Relaxed structures: Nb7Mo

Biaxial strain was applied to Nb7Mo in the (110) plane. Positive strain is tensile. The atoms and the rest of the lattice relaxed, so that the only stress is the imposed one.

Nb7Mo (P4/mmm), relaxed in r2SCAN+D3(BJ):
{"group": "P4/mmm", "cell": {"a": 3.256, "c": 13.094}, "sites": [["Mo", "1b", 0, 0, 0.5], ["Nb", "1a", 0, 0, 0], ["Nb", "2g", 0, 0, 0.2511], ["Nb", "2h", 0.5, 0.5, 0.1267], ["Nb", "2h", 0.5, 0.5, 0.3805]]}

Nb7Mo (P4/mmm), -1.5% biaxial strain in the (110) plane, relaxed in r2SCAN:
{"group": "Cmmm", "cell": {"a": 4.561, "b": 4.729, "c": 12.976}, "sites": [["Mo", "2d", 0, 0, 0.5], ["Nb", "2a", 0, 0, 0], ["Nb", "4k", 0, 0, 0.2509], ["Nb", "4l", 0, 0.5, 0.1268], ["Nb", "4l", 0, 0.5, 0.3802]]}

Nb7Mo (P4/mmm), -1.5% biaxial strain in the (110) plane, relaxed in PBEsol:
{"group": "Cmmm", "cell": {"a": 4.521, "b": 4.688, "c": 12.852}, "sites": [["Mo", "2d", 0, 0, 0.5], ["Nb", "2a", 0, 0, 0], ["Nb", "4k", 0, 0, 0.251], ["Nb", "4l", 0, 0.5, 0.1267], ["Nb", "4l", 0, 0.5, 0.3797]]}

Nb7Mo (P4/mmm), -1.5% biaxial strain in the (110) plane, relaxed in r2SCAN+D3(BJ):
{"group": "Cmmm", "cell": {"a": 4.536, "b": 4.703, "c": 12.897}, "sites": [["Mo", "2d", 0, 0, 0.5], ["Nb", "2a", 0, 0, 0], ["Nb", "4k", 0, 0, 0.2509], ["Nb", "4l", 0, 0.5, 0.1267], ["Nb", "4l", 0, 0.5, 0.38]]}

Nb7Mo (P4/mmm), -1.5% biaxial strain in the (110) plane, relaxed in HSE06:
{"group": "Cmmm", "cell": {"a": 4.524, "b": 4.725, "c": 13.01}, "sites": [["Mo", "2d", 0, 0, 0.5], ["Nb", "2a", 0, 0, 0], ["Nb", "4k", 0, 0, 0.2505], ["Nb", "4l", 0, 0.5, 0.1271], ["Nb", "4l", 0, 0.5, 0.381]]}

Nb7Mo (P4/mmm), -0.75% biaxial strain in the (110) plane, relaxed in r2SCAN:
{"group": "Cmmm", "cell": {"a": 4.595, "b": 4.68, "c": 13.075}, "sites": [["Mo", "2d", 0, 0, 0.5], ["Nb", "2a", 0, 0, 0], ["Nb", "4k", 0, 0, 0.251], ["Nb", "4l", 0, 0.5, 0.1268], ["Nb", "4l", 0, 0.5, 0.3805]]}

Nb7Mo (P4/mmm), -0.75% biaxial strain in the (110) plane, relaxed in PBEsol:
{"group": "Cmmm", "cell": {"a": 4.555, "b": 4.638, "c": 12.95}, "sites": [["Mo", "2d", 0, 0, 0.5], ["Nb", "2a", 0, 0, 0], ["Nb", "4k", 0, 0, 0.2511], ["Nb", "4l", 0, 0.5, 0.1268], ["Nb", "4l", 0, 0.5, 0.38]]}

Nb7Mo (P4/mmm), -0.75% biaxial strain in the (110) plane, relaxed in r2SCAN+D3(BJ):
{"group": "Cmmm", "cell": {"a": 4.57, "b": 4.654, "c": 12.995}, "sites": [["Mo", "2d", 0, 0, 0.5], ["Nb", "2a", 0, 0, 0], ["Nb", "4k", 0, 0, 0.251], ["Nb", "4l", 0, 0.5, 0.1267], ["Nb", "4l", 0, 0.5, 0.3803]]}

Nb7Mo (P4/mmm), -0.75% biaxial strain in the (110) plane, relaxed in HSE06:
{"group": "Cmmm", "cell": {"a": 4.558, "b": 4.652, "c": 13.109}, "sites": [["Mo", "2d", 0, 0, 0.5], ["Nb", "2a", 0, 0, 0], ["Nb", "4k", 0, 0, 0.251], ["Nb", "4l", 0, 0.5, 0.1271], ["Nb", "4l", 0, 0.5, 0.3812]]}

Nb7Mo (P4/mmm), +0.75% biaxial strain in the (110) plane, relaxed in r2SCAN:
{"group": "Cmmm", "cell": {"a": 4.582, "b": 4.665, "c": 13.272}, "sites": [["Mo", "2d", 0, 0, 0.5], ["Nb", "2a", 0, 0, 0], ["Nb", "4k", 0, 0, 0.2513], ["Nb", "4l", 0, 0.5, 0.1268], ["Nb", "4l", 0, 0.5, 0.381]]}

Nb7Mo (P4/mmm), +0.75% biaxial strain in the (110) plane, relaxed in PBEsol:
{"group": "Cmmm", "cell": {"a": 4.541, "b": 4.624, "c": 13.146}, "sites": [["Mo", "2d", 0, 0, 0.5], ["Nb", "2a", 0, 0, 0], ["Nb", "4k", 0, 0, 0.2513], ["Nb", "4l", 0, 0.5, 0.1268], ["Nb", "4l", 0, 0.5, 0.3805]]}

Nb7Mo (P4/mmm), +0.75% biaxial strain in the (110) plane, relaxed in r2SCAN+D3(BJ):
{"group": "Cmmm", "cell": {"a": 4.556, "b": 4.639, "c": 13.191}, "sites": [["Mo", "2d", 0, 0, 0.5], ["Nb", "2a", 0, 0, 0], ["Nb", "4k", 0, 0, 0.2512], ["Nb", "4l", 0, 0.5, 0.1267], ["Nb", "4l", 0, 0.5, 0.3808]]}

Nb7Mo (P4/mmm), +0.75% biaxial strain in the (110) plane, relaxed in HSE06:
{"group": "Cmmm", "cell": {"a": 4.552, "b": 4.627, "c": 13.307}, "sites": [["Mo", "2d", 0, 0, 0.5], ["Nb", "2a", 0, 0, 0], ["Nb", "4k", 0, 0, 0.2515], ["Nb", "4l", 0, 0.5, 0.1268], ["Nb", "4l", 0, 0.5, 0.3816]]}

Nb7Mo (P4/mmm), +1.5% biaxial strain in the (110) plane, relaxed in r2SCAN:
{"group": "Cmmm", "cell": {"a": 4.529, "b": 4.699, "c": 13.371}, "sites": [["Mo", "2d", 0, 0, 0.5], ["Nb", "2a", 0, 0, 0], ["Nb", "4k", 0, 0, 0.2515], ["Nb", "4l", 0, 0.5, 0.1268], ["Nb", "4l", 0, 0.5, 0.3812]]}

Nb7Mo (P4/mmm), +1.5% biaxial strain in the (110) plane, relaxed in PBEsol:
{"group": "Cmmm", "cell": {"a": 4.491, "b": 4.659, "c": 13.244}, "sites": [["Mo", "2d", 0, 0, 0.5], ["Nb", "2a", 0, 0, 0], ["Nb", "4k", 0, 0, 0.2515], ["Nb", "4l", 0, 0.5, 0.1268], ["Nb", "4l", 0, 0.5, 0.3807]]}

Nb7Mo (P4/mmm), +1.5% biaxial strain in the (110) plane, relaxed in r2SCAN+D3(BJ):
{"group": "Cmmm", "cell": {"a": 4.504, "b": 4.674, "c": 13.29}, "sites": [["Mo", "2d", 0, 0, 0.5], ["Nb", "2a", 0, 0, 0], ["Nb", "4k", 0, 0, 0.2514], ["Nb", "4l", 0, 0.5, 0.1268], ["Nb", "4l", 0, 0.5, 0.381]]}

Nb7Mo (P4/mmm), +1.5% biaxial strain in the (110) plane, relaxed in HSE06:
{"group": "Cmmm", "cell": {"a": 4.505, "b": 4.662, "c": 13.406}, "sites": [["Mo", "2d", 0, 0, 0.5], ["Nb", "2a", 0, 0, 0], ["Nb", "4k", 0, 0, 0.2517], ["Nb", "4l", 0, 0.5, 0.1269], ["Nb", "4l", 0, 0.5, 0.3819]]}

Nb7Mo (P4/mmm), +1.5% biaxial strain in the (110) plane, other dimensions held, relaxed in r2SCAN:
{"group": "Cmmm", "cell": {"a": 4.63, "b": 4.699, "c": 13.371}, "sites": [["Mo", "2d", 0, 0, 0.5], ["Nb", "2a", 0, 0, 0], ["Nb", "4k", 0, 0, 0.2514], ["Nb", "4l", 0, 0.5, 0.1268], ["Nb", "4l", 0, 0.5, 0.3813]]}

Nb7Mo (P4/mmm), +1.5% biaxial strain in the (110) plane, other dimensions held, relaxed in PBEsol:
{"group": "Cmmm", "cell": {"a": 4.59, "b": 4.659, "c": 13.244}, "sites": [["Mo", "2d", 0, 0, 0.5], ["Nb", "2a", 0, 0, 0], ["Nb", "4k", 0, 0, 0.2513], ["Nb", "4l", 0, 0.5, 0.1269], ["Nb", "4l", 0, 0.5, 0.3808]]}

Nb7Mo (P4/mmm), +1.5% biaxial strain in the (110) plane, other dimensions held, relaxed in r2SCAN+D3(BJ):
{"group": "Cmmm", "cell": {"a": 4.605, "b": 4.674, "c": 13.29}, "sites": [["Mo", "2d", 0, 0, 0.5], ["Nb", "2a", 0, 0, 0], ["Nb", "4k", 0, 0, 0.2513], ["Nb", "4l", 0, 0.5, 0.1268], ["Nb", "4l", 0, 0.5, 0.3811]]}

Nb7Mo (P4/mmm), +1.5% biaxial strain in the (110) plane, other dimensions held, relaxed in HSE06:
{"group": "Cmmm", "cell": {"a": 4.593, "b": 4.662, "c": 13.406}, "sites": [["Mo", "2d", 0, 0, 0.5], ["Nb", "2a", 0, 0, 0], ["Nb", "4k", 0, 0, 0.2516], ["Nb", "4l", 0, 0.5, 0.1269], ["Nb", "4l", 0, 0.5, 0.3819]]}
